Relaxed structures: I4/mcm Hf2Ge(101) on F-43m GaP(110)

3 cells of Hf2Ge(101) on 4 of GaP(110), with [010] along [1-1-2]; the film is strained by +4.9% and −4.1% in the plane and +0.1% along its normal. The learned potential PET-MAD placed the film on the substrate, for up to three pairs of terminations. DFT then relaxed up to 6 Å on each side of the interface, with the rest of the substrate held and the rest of the film rigid, and the same atoms of each slab alone.

The strained slab of I4/mcm Hf2Ge(101) alone (18 Ge and 36 Hf atoms), relaxed in r2SCAN+rVV10:
54
Lattice="3.8427 5.4344 0 -11.5282 5.4344 0 0 0 24" pbc="T T F"
Ge 0.302 1.437 6.617
Hf -4.772 4.3 6.641
Hf 0.351 4.301 6.641
Ge -6.103 6.871 6.617
Ge -0.979 6.871 6.617
Hf -6.053 9.735 6.641
Hf -2.215 2.212 7.36
Hf -8.62 7.646 7.36
Hf -3.496 7.646 7.36
Hf -7.367 4.935 8.441
Hf -2.243 4.935 8.441
Hf 2.88 4.935 8.441
Ge -9.959 5.829 8.92
Ge -4.835 5.829 8.92
Ge 0.288 5.829 8.92
Hf -4.875 2.92 9.25
Hf 0.249 2.92 9.25
Hf -6.156 8.355 9.25
Hf -2.191 2.186 10.62
Hf -8.596 7.62 10.62
Hf -3.472 7.62 10.62
Ge -8.653 4.734 10.934
Ge -3.53 4.734 10.934
Ge 1.594 4.734 10.934
Hf -11.214 5.575 11.399
Hf -6.09 5.575 11.399
Hf -0.967 5.575 11.399
Hf -4.814 2.822 12.597
Hf 0.309 2.822 12.597
Hf -6.095 8.256 12.597
Ge -7.38 3.702 13.036
Ge -2.257 3.702 13.036
Ge -8.661 9.136 13.036
Hf -8.719 6.239 13.372
Hf -3.595 6.239 13.372
Hf 1.528 6.239 13.372
Hf -11.16 5.498 14.734
Hf -6.036 5.498 14.734
Hf -0.913 5.498 14.734
Ge -0.957 2.604 15.064
Ge -7.362 8.039 15.064
Ge -2.238 8.039 15.064
Hf -3.548 3.505 15.532
Hf 1.575 3.505 15.532
Hf -4.829 8.939 15.532
Hf -8.748 6.225 16.626
Hf -3.625 6.225 16.626
Hf 1.499 6.225 16.626
Ge 0.239 1.533 17.326
Ge -6.166 6.968 17.326
Ge -1.042 6.968 17.326
Hf -6.09 4.156 17.359
Hf -0.966 4.156 17.359
Hf -7.37 9.59 17.359
